Relaxed structures: P63mc AlN(11-20) on F-43m CuCl(110)

3 cells of AlN(11-20) on 4 of CuCl(110), with [1-100] along [001]; the film is strained by +1.1% and −0.8% in the plane and +0.1% along its normal. The learned potential PET-MAD placed the film on the substrate, for up to three pairs of terminations. DFT then relaxed up to 6 Å on each side of the interface, with the rest of the substrate held and the rest of the film rigid, and the same atoms of each slab alone.

The interface (72 Al, 48 Cl, 48 Cu and 72 N atoms), relaxed in r2SCAN+rVV10:
240
Lattice="0 5.3291 0 -15.0731 0 0 0 0 53.76" pbc="T T F"
Cl -15.062 3.621 7.105
Cl -11.293 3.621 7.105
Cl -7.525 3.621 7.105
Cl -3.757 3.621 7.105
Cu -13.174 2.866 8.171
Cu -9.406 2.866 8.171
Cu -5.638 2.866 8.171
Cu -1.87 2.866 8.171
Cu -15.058 4.483 9.143
Cu -11.29 4.483 9.143
Cu -7.521 4.483 9.143
Cu -3.753 4.483 9.143
Cl -13.182 0.84 9.245
Cl -9.414 0.84 9.245
Cl -5.646 0.84 9.245
Cl -1.877 0.84 9.245
Cu -13.193 2.542 10.712
Cu -9.425 2.542 10.712
Cu -5.656 2.542 10.712
Cu -1.888 2.542 10.712
Cl -11.306 3.783 11.278
Cl -7.537 3.783 11.278
Cl -3.769 3.783 11.278
Cl -0.001 3.783 11.278
Cu -11.305 0 12.966
Cu -7.536 0 12.966
Cu -3.768 0 12.966
Cu 0 0 12.966
Cl -13.189 1.332 12.966
Cl -9.421 1.332 12.966
Cl -5.652 1.332 12.966
Cl -1.884 1.332 12.966
Cu -13.189 2.665 14.85
Cu -9.421 2.665 14.85
Cu -5.652 2.665 14.85
Cu -1.884 2.665 14.85
Cl -11.305 3.997 14.85
Cl -7.536 3.997 14.85
Cl -3.768 3.997 14.85
Cl 0 3.997 14.85
Cu -11.305 0 16.734
Cu -7.536 0 16.734
Cu -3.768 0 16.734
Cu 0 0 16.734
Cl -13.189 1.332 16.734
Cl -9.421 1.332 16.734
Cl -5.652 1.332 16.734
Cl -1.884 1.332 16.734
Cu -13.189 2.665 18.619
Cu -9.421 2.665 18.619
Cu -5.652 2.665 18.619
Cu -1.884 2.665 18.619
Cl -11.305 3.997 18.619
Cl -7.536 3.997 18.619
Cl -3.768 3.997 18.619
Cl 0 3.997 18.619
Cu -11.305 0 20.503
Cu -7.536 0 20.503
Cu -3.768 0 20.503
Cu 0 0 20.503
Cl -13.189 1.332 20.503
Cl -9.421 1.332 20.503
Cl -5.652 1.332 20.503
Cl -1.884 1.332 20.503
Cu -13.189 2.665 22.387
Cu -9.421 2.665 22.387
Cu -5.652 2.665 22.387
Cu -1.884 2.665 22.387
Cl -11.305 3.997 22.387
Cl -7.536 3.997 22.387
Cl -3.768 3.997 22.387
Cl 0 3.997 22.387
Cu -7.648 0.635 23.536
Cl -1.871 1.1 24.091
Cu -4.021 0.029 24.285
Cl -13.213 1.307 24.264
Cl -9.569 1.412 24.312
Cu -11.363 5.293 24.343
Cl -5.68 1.494 24.353
Cu -14.983 5.268 24.46
Cu -5.379 3.704 25.688
Cl -3.189 3.674 25.688
Cl -7.478 4.324 25.869
Cl -14.924 3.699 26.141
Cl -11.272 3.752 26.114
Cu -1.267 1.934 26.163
Cl -2.918 0.897 27.542
Cu -6.247 5.319 27.622
Cl -13.395 0.991 27.716
Cl -8.83 1.153 27.829
Cl -5.709 2.412 27.81
Cu -8.197 3.466 27.834
Cu -10.76 5.02 27.817
Cu -0.614 4.99 27.76
Cu -2.709 3.208 27.933
Cu -12.521 3.236 27.976
N -5.999 5.302 29.625
Al -12.841 0.037 29.696
Al -7.85 0.049 29.689
Al -2.719 0.026 29.69
N -0.881 0.02 29.681
N -11.021 0.05 29.744
N -13.456 3.614 29.669
Al -5.261 3.626 29.665
N -8.528 3.676 29.737
N -3.407 3.669 29.676
Al -10.337 3.688 29.819
Al -0.199 3.659 29.796
Al -5.327 0.917 31.097
N -3.411 0.957 31.141
Al -0.271 0.937 31.175
N -13.466 0.951 31.199
Al -10.326 0.952 31.19
N -8.433 0.976 31.199
Al -12.845 2.714 31.188
N -10.964 2.703 31.236
Al -7.812 2.74 31.164
N -5.91 2.7 31.158
Al -2.803 2.729 31.157
N -0.898 2.698 31.195
Al -12.837 0.055 32.742
Al -7.808 0.065 32.731
N -5.901 0.057 32.707
Al -2.81 0.06 32.718
N -0.9 0.058 32.731
N -13.461 3.605 32.743
N -8.416 3.611 32.744
Al -5.309 3.595 32.717
N -3.401 3.601 32.727
N -10.934 0.059 32.754
Al -10.319 3.612 32.767
Al -0.289 3.608 32.757
N -13.456 0.938 34.29
Al -10.323 0.943 34.294
N -8.418 0.942 34.29
Al -5.309 0.935 34.271
N -3.402 0.936 34.279
Al -0.288 0.939 34.285
Al -12.844 2.718 34.289
N -10.94 2.721 34.299
Al -7.81 2.724 34.287
N -5.907 2.723 34.282
Al -2.803 2.721 34.282
N -0.897 2.721 34.293
Al -12.843 0.056 35.84
N -10.938 0.059 35.84
Al -7.819 0.056 35.84
N -5.914 0.059 35.84
Al -2.794 0.056 35.84
N -0.89 0.059 35.84
N -13.45 3.603 35.84
Al -10.331 3.606 35.84
N -8.426 3.603 35.84
Al -5.306 3.606 35.84
N -3.401 3.603 35.84
Al -0.282 3.606 35.84
N -13.45 0.938 37.392
Al -10.331 0.941 37.392
N -8.426 0.938 37.392
Al -5.306 0.941 37.392
N -3.401 0.938 37.392
Al -0.282 0.941 37.392
Al -12.843 2.721 37.392
N -10.938 2.724 37.392
Al -7.819 2.721 37.392
N -5.914 2.724 37.392
Al -2.794 2.721 37.392
N -0.89 2.724 37.392
Al -12.843 0.056 38.944
N -10.938 0.059 38.945
Al -7.819 0.056 38.944
N -5.914 0.059 38.945
Al -2.794 0.056 38.944
N -0.89 0.059 38.945
N -13.45 3.603 38.944
Al -10.331 3.606 38.944
N -8.426 3.603 38.944
Al -5.306 3.606 38.944
N -3.401 3.603 38.944
Al -0.282 3.606 38.944
N -13.45 0.938 40.496
Al -10.331 0.941 40.497
N -8.426 0.938 40.496
Al -5.306 0.941 40.497
N -3.401 0.938 40.496
Al -0.282 0.941 40.497
Al -12.843 2.721 40.497
N -10.938 2.724 40.497
Al -7.819 2.721 40.497
N -5.914 2.724 40.497
Al -2.794 2.721 40.497
N -0.89 2.724 40.497
Al -12.843 0.054 42.044
N -10.941 0.059 42.045
Al -7.819 0.054 42.044
N -5.916 0.059 42.045
Al -2.794 0.054 42.044
N -0.892 0.059 42.045
N -13.452 3.604 42.045
Al -10.331 3.609 42.044
N -8.428 3.604 42.045
Al -5.307 3.609 42.044
N -3.403 3.604 42.045
Al -0.282 3.609 42.044
N -13.449 0.931 43.598
Al -10.332 0.947 43.578
N -8.425 0.931 43.598
Al -5.308 0.947 43.578
N -3.4 0.931 43.598
Al -0.283 0.947 43.578
Al -12.844 2.717 43.579
N -10.936 2.733 43.599
Al -7.82 2.717 43.579
N -5.912 2.733 43.599
Al -2.795 2.717 43.579
N -0.887 2.733 43.599
Al -12.854 0.044 45.191
Al -7.829 0.044 45.191
Al -2.805 0.044 45.191
N -10.95 0.06 45.154
N -5.926 0.06 45.154
N -0.902 0.06 45.154
N -13.463 3.604 45.153
Al -10.343 3.621 45.19
N -8.439 3.604 45.153
Al -5.319 3.621 45.19
N -3.414 3.604 45.153
Al -0.294 3.621 45.19
Al -10.236 1.106 46.502
Al -5.212 1.106 46.502
Al -0.188 1.106 46.502
Al -12.749 2.559 46.503
Al -7.725 2.559 46.503
Al -2.7 2.559 46.503
N -13.497 0.943 46.671
N -8.473 0.943 46.671
N -3.448 0.943 46.671
N -10.985 2.722 46.672
N -5.961 2.722 46.672
N -0.936 2.722 46.672

The strained slab of P63mc AlN(11-20) alone (72 Al and 72 N atoms), relaxed in r2SCAN+rVV10:
144
Lattice="0 5.3291 0 -15.0731 0 0 0 0 30.24" pbc="T T F"
N -10.987 0.048 6.599
N -5.962 0.048 6.599
N -0.938 0.048 6.599
N -13.499 3.596 6.599
N -8.474 3.596 6.599
N -3.45 3.596 6.599
Al -10.243 3.756 6.769
Al -5.218 3.756 6.769
Al -0.194 3.756 6.769
Al -12.755 5.218 6.769
Al -7.73 5.218 6.769
Al -2.706 5.218 6.769
N -13.469 0.929 8.129
Al -10.349 0.945 8.088
N -8.445 0.929 8.129
Al -5.325 0.945 8.088
N -3.421 0.929 8.129
Al -0.3 0.945 8.088
Al -12.861 2.699 8.088
N -10.957 2.716 8.128
Al -7.837 2.699 8.088
N -5.933 2.716 8.128
Al -2.812 2.699 8.088
N -0.909 2.716 8.128
Al -12.851 0.042 9.699
Al -7.826 0.042 9.699
Al -2.802 0.042 9.699
N -10.943 0.059 9.684
N -5.918 0.059 9.684
N -0.894 0.059 9.684
N -13.455 3.585 9.684
Al -10.338 3.602 9.699
N -8.43 3.585 9.684
Al -5.314 3.602 9.699
N -3.406 3.585 9.684
Al -0.289 3.602 9.699
N -13.459 0.929 11.242
Al -10.339 0.933 11.237
N -8.434 0.929 11.242
Al -5.314 0.933 11.237
N -3.41 0.929 11.242
Al -0.29 0.933 11.237
Al -12.851 2.711 11.237
N -10.946 2.715 11.241
Al -7.826 2.711 11.237
N -5.922 2.715 11.241
Al -2.802 2.711 11.237
N -0.897 2.715 11.241
Al -12.85 0.047 12.792
N -10.945 0.05 12.792
Al -7.825 0.047 12.792
N -5.921 0.05 12.792
Al -2.801 0.047 12.792
N -0.896 0.05 12.792
N -13.457 3.593 12.792
Al -10.337 3.596 12.792
N -8.432 3.593 12.792
Al -5.313 3.596 12.792
N -3.408 3.593 12.792
Al -0.289 3.596 12.792
N -13.457 0.929 14.344
Al -10.337 0.932 14.344
N -8.432 0.929 14.344
Al -5.313 0.932 14.344
N -3.408 0.929 14.344
Al -0.289 0.932 14.344
Al -12.85 2.711 14.344
N -10.945 2.714 14.345
Al -7.825 2.711 14.344
N -5.921 2.714 14.345
Al -2.801 2.711 14.344
N -0.896 2.714 14.345
Al -12.85 0.047 15.897
N -10.945 0.05 15.897
Al -7.825 0.047 15.897
N -5.921 0.05 15.897
Al -2.801 0.047 15.897
N -0.896 0.05 15.897
N -13.457 3.593 15.896
Al -10.337 3.596 15.897
N -8.432 3.593 15.896
Al -5.313 3.596 15.897
N -3.408 3.593 15.896
Al -0.289 3.596 15.897
N -13.457 0.929 17.449
Al -10.337 0.932 17.449
N -8.432 0.929 17.449
Al -5.313 0.932 17.449
N -3.408 0.929 17.449
Al -0.289 0.932 17.449
Al -12.85 2.711 17.449
N -10.945 2.714 17.449
Al -7.825 2.711 17.449
N -5.921 2.714 17.449
Al -2.801 2.711 17.449
N -0.896 2.714 17.449
Al -12.85 0.045 18.996
N -10.947 0.049 18.997
Al -7.825 0.045 18.996
N -5.923 0.049 18.997
Al -2.801 0.045 18.996
N -0.899 0.049 18.997
N -13.459 3.594 18.997
Al -10.338 3.599 18.996
N -8.435 3.594 18.997
Al -5.313 3.599 18.996
N -3.41 3.594 18.997
Al -0.289 3.599 18.996
Al -10.339 0.937 20.53
Al -5.314 0.937 20.53
Al -0.29 0.937 20.53
Al -12.851 2.707 20.531
Al -7.826 2.707 20.531
Al -2.802 2.707 20.531
N -13.456 0.921 20.55
N -8.431 0.921 20.55
N -3.407 0.921 20.55
N -10.943 2.724 20.551
N -5.918 2.724 20.551
N -0.894 2.724 20.551
Al -12.86 0.035 22.143
Al -7.836 0.035 22.143
Al -2.812 0.035 22.143
N -10.957 0.051 22.106
N -5.933 0.051 22.106
N -0.908 0.051 22.106
N -13.47 3.595 22.106
Al -10.35 3.611 22.143
N -8.445 3.595 22.106
Al -5.325 3.611 22.143
N -3.421 3.595 22.106
Al -0.301 3.611 22.143
Al -10.243 1.096 23.454
Al -5.219 1.096 23.454
Al -0.194 1.096 23.454
Al -12.756 2.55 23.456
Al -7.731 2.55 23.456
Al -2.707 2.55 23.456
N -13.504 0.933 23.624
N -8.479 0.933 23.624
N -3.455 0.933 23.624
N -10.992 2.712 23.624
N -5.968 2.712 23.624
N -0.943 2.712 23.624
